Relaxed structures: P63/mmc Pt2B(0001) on Cmc21 Rb2Se3(110)

14 cells of Pt2B(0001) on 2 of Rb2Se3(110), with [5-4-10] along [001]; the film is strained by +1.9% and −0.4% in the plane and −0.5% along its normal. The learned potential PET-MAD placed the film on the substrate, for up to three pairs of terminations. DFT then relaxed up to 6 Å on each side of the interface, with the rest of the substrate held and the rest of the film rigid, and the same atoms of each slab alone.

The interface (42 B, 84 Pt, 32 Rb and 48 Se atoms), relaxed in r2SCAN+rVV10:
206
Lattice="0 7.8804 0 -13.3412 0 0 0 0 53.76" pbc="T T F"
Se -11.303 0.954 7.125
Se -4.633 0.954 7.125
Rb -7.981 0.151 7.28
Rb -1.31 0.151 7.28
Se -12.53 2.461 8.476
Se -5.859 2.461 8.476
Rb -11.589 6.047 9.229
Rb -4.918 6.047 9.229
Se -8.213 5.167 9.298
Se -1.543 5.167 9.298
Se -13.187 1.2 10.387
Se -6.516 1.2 10.387
Rb -9.803 2.198 10.407
Rb -3.133 2.198 10.407
Se -8.811 6.537 11.165
Se -2.14 6.537 11.165
Se -10.351 5.165 12.387
Se -3.681 5.165 12.387
Rb -6.987 3.94 12.509
Rb -0.316 3.94 12.509
Rb -12.291 0 13.495
Rb -5.621 0 13.495
Se -8.927 1.224 13.617
Se -2.256 1.224 13.617
Se -10.45 2.616 14.824
Se -3.78 2.616 14.824
Rb -9.449 6.161 15.547
Rb -2.779 6.161 15.547
Se -12.732 5.165 15.686
Se -6.061 5.165 15.686
Se -11.116 1.224 16.65
Se -4.445 1.224 16.65
Rb -7.728 2.221 16.789
Rb -1.057 2.221 16.789
Se -6.726 6.556 17.512
Se -0.056 6.556 17.512
Se -8.25 5.165 18.718
Se -1.579 5.165 18.718
Rb -11.556 3.94 18.84
Rb -4.886 3.94 18.84
Rb -10.19 0 19.826
Rb -3.519 0 19.826
Se -6.826 1.224 19.948
Se -0.155 1.224 19.948
Se -8.349 2.616 21.155
Se -1.679 2.616 21.155
Rb -7.348 6.161 21.878
Rb -0.677 6.161 21.878
Se -10.63 5.165 22.017
Se -3.96 5.165 22.017
Se -9.015 1.224 22.981
Se -2.344 1.224 22.981
Rb -12.297 2.221 23.12
Rb -5.627 2.221 23.12
Se -11.296 6.556 23.843
Se -4.625 6.556 23.843
Se -12.819 5.165 25.049
Se -6.149 5.165 25.049
Rb -9.455 3.94 25.171
Rb -2.784 3.94 25.171
Rb -8.089 0 26.157
Rb -1.418 0 26.157
Se -11.395 1.224 26.279
Se -4.724 1.224 26.279
Se -12.954 2.558 27.475
Se -6.26 2.596 27.474
Se -8.752 5.178 28.239
Se -2.039 5.169 28.18
Rb -11.967 6.188 28.188
Rb -5.265 6.202 28.214
Se -0.376 0.995 29.198
Se -7.03 1.123 29.243
Rb -3.69 1.791 29.827
Rb -10.367 1.988 29.907
Se -2.199 6.595 30.046
Se -8.964 6.749 29.984
Rb -0.371 3.876 30.687
Rb -6.987 4.12 30.759
Se -3.65 4.699 31.701
Se -11.036 5.668 31.682
Pt -8.634 0.032 33.641
Pt -5.784 0.652 33.569
Pt -0.071 1.767 33.61
Pt -7.745 2.76 33.642
Pt -2.05 4.046 33.628
Pt -9.59 5.089 33.642
Pt -11.44 7.308 33.605
Pt -2.921 1.228 33.661
Pt -10.586 2.29 33.658
Pt -4.842 3.459 33.691
Pt -12.398 4.596 33.705
Pt -6.723 5.683 33.737
Pt -3.897 6.239 33.657
Pt -1.009 6.826 33.709
B -4.209 0.083 34.948
B -11.845 1.13 34.938
B -0.407 3.417 34.926
B -1.341 0.632 35.008
B -9 1.678 35.012
B -6.123 2.268 34.972
B -7.978 4.48 34.98
B -7.035 7.371 34.978
B -3.259 2.824 35.079
B -10.861 3.905 35.098
B -5.182 5.098 35.139
B -2.265 5.719 35.075
B -12.814 6.215 35.092
B -9.863 6.791 35.064
Pt -1.989 3.996 36.346
Pt -11.514 7.371 36.331
Pt -5.817 0.61 36.401
Pt -0.074 1.744 36.414
Pt -7.72 2.841 36.428
Pt -4.9 3.389 36.414
Pt -12.478 4.505 36.42
Pt -9.585 5.088 36.353
Pt -3.912 6.308 36.352
Pt -8.615 0.051 36.454
Pt -2.942 1.182 36.456
Pt -10.559 2.244 36.453
Pt -6.775 5.681 36.491
Pt -1.03 6.858 36.481
Pt -4.14 0.013 38.777
Pt -1.282 0.576 38.777
Pt -11.764 1.139 38.777
Pt -8.905 1.702 38.777
Pt -6.046 2.265 38.777
Pt -3.188 2.828 38.777
Pt -0.329 3.391 38.777
Pt -10.811 3.954 38.777
Pt -7.952 4.517 38.777
Pt -5.093 5.079 38.777
Pt -2.235 5.642 38.777
Pt -12.717 6.205 38.777
Pt -9.858 6.768 38.777
Pt -6.999 7.331 38.777
B -8.599 0.029 40.155
B -5.74 0.592 40.155
B -2.881 1.155 40.155
B -0.022 1.718 40.155
B -10.505 2.281 40.155
B -7.646 2.844 40.155
B -4.787 3.407 40.155
B -1.928 3.97 40.155
B -12.411 4.533 40.155
B -9.552 5.095 40.155
B -6.693 5.658 40.155
B -3.834 6.221 40.155
B -0.975 6.784 40.155
B -11.457 7.347 40.155
Pt -4.141 0.012 41.532
Pt -1.282 0.575 41.532
Pt -11.764 1.138 41.532
Pt -8.906 1.701 41.532
Pt -6.047 2.264 41.532
Pt -3.188 2.827 41.532
Pt -0.329 3.389 41.532
Pt -10.812 3.952 41.532
Pt -7.953 4.515 41.532
Pt -5.094 5.078 41.532
Pt -2.235 5.641 41.532
Pt -12.717 6.204 41.532
Pt -9.859 6.767 41.532
Pt -7 7.33 41.532
Pt -8.601 0.039 43.889
Pt -5.742 0.602 43.889
Pt -2.883 1.165 43.889
Pt -0.024 1.728 43.889
Pt -10.507 2.291 43.889
Pt -7.648 2.854 43.889
Pt -4.789 3.417 43.889
Pt -1.93 3.979 43.889
Pt -12.412 4.542 43.889
Pt -9.553 5.105 43.889
Pt -6.695 5.668 43.889
Pt -3.836 6.231 43.889
Pt -0.977 6.794 43.889
Pt -11.459 7.357 43.889
B -4.142 0.019 45.331
B -1.283 0.582 45.331
B -11.766 1.145 45.331
B -8.907 1.708 45.331
B -6.048 2.271 45.331
B -3.189 2.834 45.331
B -0.33 3.397 45.331
B -10.813 3.96 45.331
B -7.954 4.523 45.331
B -5.095 5.085 45.331
B -2.236 5.648 45.331
B -12.719 6.211 45.331
B -9.86 6.774 45.331
B -7.001 7.337 45.331
Pt -8.604 0.033 46.655
Pt -5.745 0.595 46.655
Pt -2.886 1.158 46.655
Pt -0.027 1.721 46.655
Pt -10.51 2.284 46.655
Pt -7.651 2.847 46.655
Pt -4.792 3.41 46.655
Pt -1.933 3.973 46.655
Pt -12.416 4.536 46.655
Pt -9.557 5.099 46.655
Pt -6.698 5.661 46.655
Pt -3.839 6.224 46.655
Pt -0.98 6.787 46.655
Pt -11.463 7.35 46.655

The strained slab of P63/mmc Pt2B(0001) alone (42 B and 84 Pt atoms), relaxed in r2SCAN+rVV10:
126
Lattice="0 7.8804 0 -13.3412 0 0 0 0 26.88" pbc="T T F"
Pt -8.652 0.027 6.914
Pt -5.793 0.59 6.914
Pt -2.934 1.152 6.914
Pt -0.076 1.715 6.914
Pt -10.558 2.278 6.914
Pt -7.699 2.841 6.914
Pt -4.84 3.404 6.914
Pt -1.982 3.967 6.914
Pt -12.464 4.53 6.914
Pt -9.605 5.093 6.914
Pt -6.746 5.655 6.914
Pt -3.888 6.218 6.914
Pt -1.029 6.781 6.914
Pt -11.511 7.344 6.914
B -4.196 0.011 8.26
B -1.337 0.574 8.26
B -11.819 1.137 8.26
B -8.96 1.699 8.26
B -6.102 2.262 8.26
B -3.243 2.825 8.26
B -0.384 3.388 8.26
B -10.866 3.951 8.26
B -8.008 4.514 8.26
B -5.149 5.077 8.26
B -2.29 5.64 8.26
B -12.772 6.202 8.26
B -9.914 6.765 8.26
B -7.055 7.328 8.26
Pt -8.655 0.029 9.707
Pt -5.796 0.592 9.707
Pt -2.938 1.155 9.707
Pt -0.079 1.717 9.707
Pt -10.561 2.28 9.707
Pt -7.702 2.843 9.707
Pt -4.843 3.406 9.707
Pt -1.985 3.969 9.707
Pt -12.467 4.532 9.707
Pt -9.608 5.095 9.707
Pt -6.749 5.658 9.707
Pt -3.89 6.221 9.707
Pt -1.032 6.783 9.707
Pt -11.514 7.346 9.707
Pt -4.184 0.006 12.062
Pt -1.325 0.569 12.062
Pt -11.808 1.131 12.062
Pt -8.949 1.694 12.062
Pt -6.09 2.257 12.062
Pt -3.231 2.82 12.062
Pt -0.372 3.383 12.062
Pt -10.855 3.946 12.062
Pt -7.996 4.509 12.062
Pt -5.137 5.072 12.062
Pt -2.278 5.635 12.062
Pt -12.761 6.197 12.062
Pt -9.902 6.76 12.062
Pt -7.043 7.323 12.062
B -8.642 0.022 13.44
B -5.784 0.585 13.44
B -2.925 1.147 13.44
B -0.066 1.71 13.44
B -10.548 2.273 13.44
B -7.689 2.836 13.44
B -4.831 3.399 13.44
B -1.972 3.962 13.44
B -12.454 4.525 13.44
B -9.595 5.088 13.44
B -6.737 5.651 13.44
B -3.878 6.213 13.44
B -1.019 6.776 13.44
B -11.501 7.339 13.44
Pt -4.185 0.004 14.817
Pt -1.326 0.567 14.817
Pt -11.808 1.13 14.817
Pt -8.949 1.693 14.817
Pt -6.09 2.256 14.817
Pt -3.232 2.819 14.817
Pt -0.373 3.382 14.817
Pt -10.855 3.945 14.817
Pt -7.996 4.508 14.817
Pt -5.138 5.07 14.817
Pt -2.279 5.633 14.817
Pt -12.761 6.196 14.817
Pt -9.902 6.759 14.817
Pt -7.043 7.322 14.817
Pt -8.644 0.031 17.174
Pt -5.785 0.594 17.174
Pt -2.927 1.157 17.174
Pt -0.068 1.72 17.174
Pt -10.55 2.283 17.174
Pt -7.691 2.846 17.174
Pt -4.832 3.409 17.174
Pt -1.974 3.972 17.174
Pt -12.456 4.535 17.174
Pt -9.597 5.097 17.174
Pt -6.738 5.66 17.174
Pt -3.88 6.223 17.174
Pt -1.021 6.786 17.174
Pt -11.503 7.349 17.174
B -4.186 0.012 18.616
B -1.327 0.575 18.616
B -11.809 1.137 18.616
B -8.951 1.7 18.616
B -6.092 2.263 18.616
B -3.233 2.826 18.616
B -0.374 3.389 18.616
B -10.856 3.952 18.616
B -7.998 4.515 18.616
B -5.139 5.078 18.616
B -2.28 5.64 18.616
B -12.762 6.203 18.616
B -9.903 6.766 18.616
B -7.045 7.329 18.616
Pt -8.648 0.025 19.941
Pt -5.789 0.588 19.941
Pt -2.93 1.151 19.941
Pt -0.071 1.713 19.941
Pt -10.553 2.276 19.941
Pt -7.695 2.839 19.941
Pt -4.836 3.402 19.941
Pt -1.977 3.965 19.941
Pt -12.459 4.528 19.941
Pt -9.601 5.091 19.941
Pt -6.742 5.654 19.941
Pt -3.883 6.217 19.941
Pt -1.024 6.779 19.941
Pt -11.506 7.342 19.941
